Relaxed surfaces of UFe2O6 (P-31m)

Miller indices refer to the conventional cell with roughly a = 5.0 Å, c = 4.6 Å. A slab's termination, or an adsorbate's site, needn't be the most stable one. Unless it was free, the lattice is the bulk crystal's, which may come from another functional.

A (11-20) slab (20 Fe, 60 O and 10 U atoms), relaxed in r2SCAN:
90
Lattice="8.749 0 0 0 9.3178 0 0 0 27.2271" pbc="T T F"
O 0 2.764 7.629
O 0 7.423 7.629
O 2.958 3.535 7.726
O 5.791 3.535 7.726
O 2.958 8.193 7.726
O 5.791 8.193 7.726
Fe 1.518 2.506 8.529
Fe 7.231 2.506 8.529
Fe 1.518 7.165 8.529
Fe 7.231 7.165 8.529
U 4.374 4.623 8.558
U 4.375 9.282 8.558
O 2.903 1.212 9.235
O 5.846 1.212 9.235
O 2.903 5.871 9.235
O 5.846 5.871 9.235
O 0 1.03 9.546
O 0 5.689 9.546
O 1.509 3.379 10.207
O 7.24 3.379 10.207
O 1.509 8.038 10.207
O 7.24 8.038 10.207
O 4.374 3.353 10.282
O 4.374 8.012 10.282
Fe 2.915 2.314 11.072
Fe 5.834 2.314 11.072
U 0 4.647 11.141
Fe 2.915 6.973 11.072
Fe 5.834 6.973 11.072
U 0 9.306 11.141
O 4.374 1.18 11.861
O 4.374 5.839 11.861
O 1.528 1.249 11.97
O 7.221 1.249 11.97
O 1.528 5.908 11.97
O 7.221 5.908 11.97
O 0 3.448 12.787
O 2.915 3.427 12.75
O 5.834 3.427 12.75
O 0 8.107 12.787
O 2.915 8.086 12.75
O 5.834 8.086 12.75
U 4.374 0 13.614
Fe 1.504 2.329 13.614
Fe 7.245 2.329 13.614
U 4.374 4.659 13.614
Fe 1.504 6.988 13.614
Fe 7.245 6.988 13.614
O 0 1.211 14.441
O 0 5.87 14.441
O 2.915 1.232 14.477
O 5.834 1.232 14.477
O 2.915 5.891 14.477
O 5.834 5.891 14.477
O 1.528 3.41 15.257
O 7.221 3.41 15.257
O 1.528 8.068 15.257
O 7.221 8.068 15.257
O 4.374 3.479 15.366
O 4.374 8.137 15.366
U 0 0.012 16.086
U 0 4.671 16.086
Fe 2.915 2.345 16.155
Fe 5.834 2.345 16.155
Fe 2.915 7.004 16.155
Fe 5.834 7.004 16.155
O 4.374 1.306 16.945
O 4.374 5.965 16.945
O 1.509 1.279 17.02
O 7.24 1.279 17.02
O 1.509 5.938 17.02
O 7.24 5.938 17.02
O 0 3.628 17.681
O 0 8.287 17.681
O 2.903 3.447 17.992
O 5.846 3.447 17.992
O 2.903 8.106 17.992
O 5.846 8.106 17.992
U 4.374 0.036 18.669
Fe 1.518 2.153 18.698
Fe 7.231 2.153 18.698
U 4.375 4.695 18.669
Fe 1.518 6.812 18.698
Fe 7.231 6.812 18.698
O 2.958 1.124 19.501
O 5.791 1.124 19.501
O 2.958 5.783 19.501
O 5.791 5.783 19.501
O 0 1.895 19.598
O 0 6.554 19.598

A (10-11) slab (16 Fe, 48 O and 8 U atoms), relaxed in r2SCAN:
72
Lattice="5.0512 0 0 0 12.7815 0 0 0 27.5289" pbc="T T F"
O 3.509 6.177 7.814
O 0.983 12.568 7.814
O 1.458 2.546 8.204
O 3.984 8.937 8.204
Fe 2.327 0.709 8.555
Fe 4.852 7.1 8.556
O 0.82 5.278 8.66
O 3.346 11.669 8.659
O 4.077 1.486 8.921
O 1.552 7.876 8.921
U 5.003 3.396 8.997
U 2.477 9.787 8.997
Fe 2.463 6.081 9.301
Fe 4.989 12.472 9.301
O 3.388 4.215 9.772
O 0.863 10.606 9.772
O 1.598 0.528 10.325
O 4.123 6.919 10.325
O 0.851 3.278 10.918
O 3.377 9.669 10.917
O 1.666 5.896 11.233
O 4.192 12.287 11.233
Fe 2.473 4.141 11.665
Fe 4.999 10.532 11.665
O 3.369 2.307 11.895
O 0.843 8.698 11.895
U 2.526 0.395 12.174
U 0.001 6.786 12.174
O 4.168 4.877 12.385
O 1.643 11.268 12.385
Fe 5.026 3.079 12.675
Fe 2.5 9.469 12.675
O 0.832 1.299 13.031
O 3.358 7.69 13.031
O 1.65 3.932 13.441
O 4.175 10.322 13.441
O 3.402 0.269 14.088
O 0.876 6.66 14.088
O 4.219 2.902 14.498
O 1.694 9.292 14.498
Fe 0.025 1.122 14.854
Fe 2.551 7.513 14.854
O 3.408 5.715 15.144
O 0.883 12.105 15.144
U 2.525 3.806 15.355
U 5.051 10.196 15.355
O 1.683 1.893 15.634
O 4.208 8.284 15.634
Fe 2.578 0.059 15.863
Fe 0.052 6.45 15.863
O 0.859 4.695 16.296
O 3.385 11.086 16.296
O 4.2 0.922 16.611
O 1.674 7.313 16.611
O 3.454 3.672 17.204
O 0.928 10.063 17.204
O 4.188 6.376 17.757
O 1.663 12.767 17.757
Fe 0.063 4.51 18.228
Fe 2.588 10.901 18.228
U 0.048 0.804 18.532
U 2.574 7.195 18.532
O 0.974 2.715 18.608
O 3.499 9.106 18.608
O 1.706 5.313 18.869
O 4.231 11.704 18.869
Fe 2.725 3.491 18.973
Fe 0.199 9.882 18.973
O 3.593 1.654 19.325
O 1.068 8.045 19.325
O 4.068 4.414 19.715
O 1.542 10.805 19.715

A (10-10) slab (12 Fe, 36 O and 6 U atoms), relaxed in r2SCAN:
54
Lattice="5.0512 0 0 0 9.3178 0 0 0 27.1215" pbc="T T F"
O 3.592 1.117 7.73
O 1.459 3.542 7.73
O 3.592 5.776 7.73
O 1.459 8.201 7.73
Fe 0 2.329 7.926
Fe 0 6.988 7.926
U 2.526 0 9.106
U 2.526 4.659 9.106
O 0.846 1.27 9.22
O 4.205 3.389 9.22
O 0.846 5.929 9.22
O 4.205 8.048 9.22
O 3.377 1.214 10.637
O 1.675 3.445 10.637
O 3.376 5.873 10.637
O 1.675 8.104 10.637
Fe 0 2.329 10.7
Fe 0 6.988 10.7
O 0.862 1.234 12.091
Fe 2.526 2.329 12.075
O 4.189 3.425 12.091
O 0.862 5.893 12.091
Fe 2.526 6.988 12.075
O 4.189 8.084 12.091
U 0 0 13.561
O 3.361 1.231 13.561
O 1.69 3.428 13.561
U 0 4.659 13.561
O 3.361 5.89 13.561
O 1.69 8.087 13.561
O 0.862 1.234 15.031
Fe 2.526 2.329 15.046
O 4.189 3.425 15.031
O 0.862 5.893 15.031
Fe 2.526 6.988 15.046
O 4.189 8.084 15.031
Fe 0 2.329 16.421
Fe 0 6.988 16.421
O 3.376 1.214 16.484
O 1.675 3.445 16.484
O 3.377 5.873 16.484
O 1.675 8.103 16.484
O 0.846 1.27 17.902
O 4.205 3.389 17.902
O 0.846 5.929 17.902
O 4.205 8.048 17.902
U 2.526 0 18.016
U 2.526 4.659 18.016
Fe 0 2.329 19.196
Fe 0 6.988 19.196
O 3.592 1.117 19.391
O 1.459 3.542 19.391
O 3.592 5.776 19.391
O 1.459 8.201 19.391

A (2-1-12) slab (24 Fe, 72 O and 12 U atoms), relaxed in r2SCAN:
108
Lattice="8.749 0 0 0 13.7434 0 0 0 26.7112" pbc="T T F"
O 4.374 5.455 7.897
O 4.375 12.327 7.897
O 3.016 3.189 8.777
O 5.733 3.189 8.777
O 3.016 10.061 8.777
O 5.733 10.06 8.777
U 4.374 1.81 9.116
Fe 3.065 5.144 9.107
Fe 5.684 5.144 9.107
U 4.375 8.682 9.116
Fe 3.065 12.016 9.107
Fe 5.684 12.015 9.107
O 2.903 0.364 9.332
O 5.846 0.365 9.332
O 2.903 7.237 9.332
O 5.846 7.236 9.332
O 0 0.766 9.573
O 0 7.638 9.573
O 1.372 5.114 10.154
O 7.378 5.113 10.154
O 1.371 11.985 10.154
O 7.377 11.985 10.154
O 4.375 5.086 10.547
O 4.374 11.958 10.547
Fe 1.403 0.318 10.635
Fe 7.346 0.318 10.634
Fe 1.403 7.189 10.634
Fe 7.346 7.189 10.635
U 0 3.681 10.73
U 0 10.552 10.73
O 1.466 2.37 11.131
O 7.283 2.37 11.131
O 1.466 9.241 11.131
O 7.283 9.242 11.131
O 4.374 2.25 11.201
O 4.374 9.122 11.201
O 0 0.083 12.12
O 2.858 0.155 12.115
O 5.891 0.155 12.115
O 0 6.955 12.12
O 2.858 7.026 12.115
O 5.891 7.026 12.115
Fe 2.943 2.099 12.548
Fe 5.806 2.099 12.547
Fe 2.943 8.971 12.547
Fe 5.806 8.971 12.548
U 4.374 5.618 12.582
U 4.374 12.49 12.582
O 0 4.185 12.792
O 0 11.057 12.792
O 2.91 4.12 12.853
O 5.839 4.12 12.853
O 2.91 10.992 12.853
O 5.839 10.991 12.853
O 4.375 1.939 13.92
O 1.465 2.004 13.858
O 7.284 2.004 13.858
O 4.374 8.811 13.92
O 1.465 8.876 13.858
O 7.284 8.876 13.858
U 0 0.506 14.13
U 0 7.377 14.13
Fe 1.432 4.025 14.164
Fe 7.318 4.025 14.163
Fe 1.431 10.896 14.163
Fe 7.317 10.896 14.164
O 1.517 5.969 14.596
O 4.374 6.041 14.591
O 7.232 5.969 14.596
O 1.517 12.841 14.596
O 7.232 12.841 14.596
O 4.375 12.913 14.591
O 0 3.873 15.51
O 0 10.745 15.51
O 2.908 3.754 15.58
O 5.841 3.754 15.58
O 2.908 10.626 15.58
O 5.841 10.626 15.58
U 4.375 2.443 15.981
U 4.374 9.315 15.981
Fe 2.971 5.806 16.077
Fe 5.778 5.806 16.077
Fe 2.971 12.678 16.077
Fe 5.778 12.678 16.077
O 0 1.037 16.164
O 0 7.909 16.164
O 3.003 1.011 16.557
O 5.746 1.01 16.557
O 3.003 7.882 16.557
O 5.746 7.882 16.557
O 4.375 5.357 17.138
O 4.374 12.229 17.138
O 1.471 5.759 17.379
O 7.277 5.76 17.379
O 1.472 12.631 17.379
O 7.278 12.631 17.379
Fe 1.309 0.98 17.604
Fe 7.44 0.98 17.604
U 0 4.314 17.595
Fe 1.309 7.852 17.604
Fe 7.44 7.852 17.604
U 0 11.186 17.595
O 1.358 2.935 17.934
O 7.391 2.935 17.934
O 1.358 9.807 17.934
O 7.391 9.807 17.934
O 0 0.669 18.814
O 0 7.541 18.814
